Relaxed point defects in LiZn2AlSe4 (I-42m)

Each is one defect in a periodic cell, named by the atoms that it adds and removes. Nearby atoms may have rearranged, and its site needn't be the most stable one. Unless it was free, the lattice is the bulk crystal's, which may come from another functional.

One Se vacancy (Al8Li8Se31Zn16), relaxed in r2SCAN:
63
Lattice="-11.4675 0 0 0 -11.4675 0 17.2013 17.2013 11.1042" pbc="T T T"
Li -0.031 -11.43 0.014
Al -8.639 -8.592 0.048
Al -2.811 -8.6 0.03
Li -5.736 -5.735 0.011
Al -2.872 -2.888 0.004
Li 0.054 -5.862 0.164
Se -4.224 -7.207 1.384
Se -7.265 -4.287 1.392
Se -1.463 -4.243 1.399
Se -4.294 -1.512 1.358
Se 1.48 -1.477 1.375
Se -7.125 1.515 1.355
Se -1.454 1.49 1.455
Se 1.429 -7.478 1.63
Zn 3.26 -0.29 2.444
Zn -2.871 -0.041 2.716
Zn -2.805 -5.775 2.798
Zn 2.808 -5.804 2.772
Zn -5.711 -2.951 2.771
Zn -0.015 -2.857 2.837
Zn -5.666 2.896 2.824
Zn 0.106 2.324 3.386
Se -4.316 -4.377 4.187
Se 1.384 -4.358 4.189
Se 4.381 -1.435 4.205
Se -1.363 -1.314 4.17
Se -4.318 1.369 4.171
Se -1.343 4.307 4.2
Se 4.36 4.345 4.188
Al -0.004 0.389 5.273
Li -2.836 -2.831 5.545
Li 2.802 2.853 5.479
Al 5.757 0.023 5.555
Li 8.57 2.922 5.578
Al -0.02 5.729 5.565
Al 5.733 5.742 5.574
Li 2.787 8.641 5.596
Se 1.312 10.306 6.766
Se 4.321 1.403 6.887
Se 10.03 1.439 6.943
Se 1.384 4.335 6.93
Se 4.34 7.145 6.925
Se 10.101 7.149 6.949
Se 7.114 10.09 6.934
Se 7.099 4.368 6.975
Zn 11.485 8.749 8.239
Zn 5.704 2.862 8.34
Zn 11.446 2.864 8.334
Zn 2.867 5.746 8.322
Zn 8.609 5.763 8.341
Zn 5.723 8.618 8.343
Zn 2.842 11.463 8.29
Zn 8.597 11.481 8.332
Se 4.235 4.257 9.74
Se 9.97 4.252 9.747
Se 7.21 7.227 9.738
Se 12.978 7.317 9.658
Se 4.259 10.022 9.73
Se 12.945 12.943 9.723
Se 9.956 9.997 9.752
Se 7.161 12.909 9.756
Li 11.539 5.768 11.01
Al 8.578 14.299 11.082
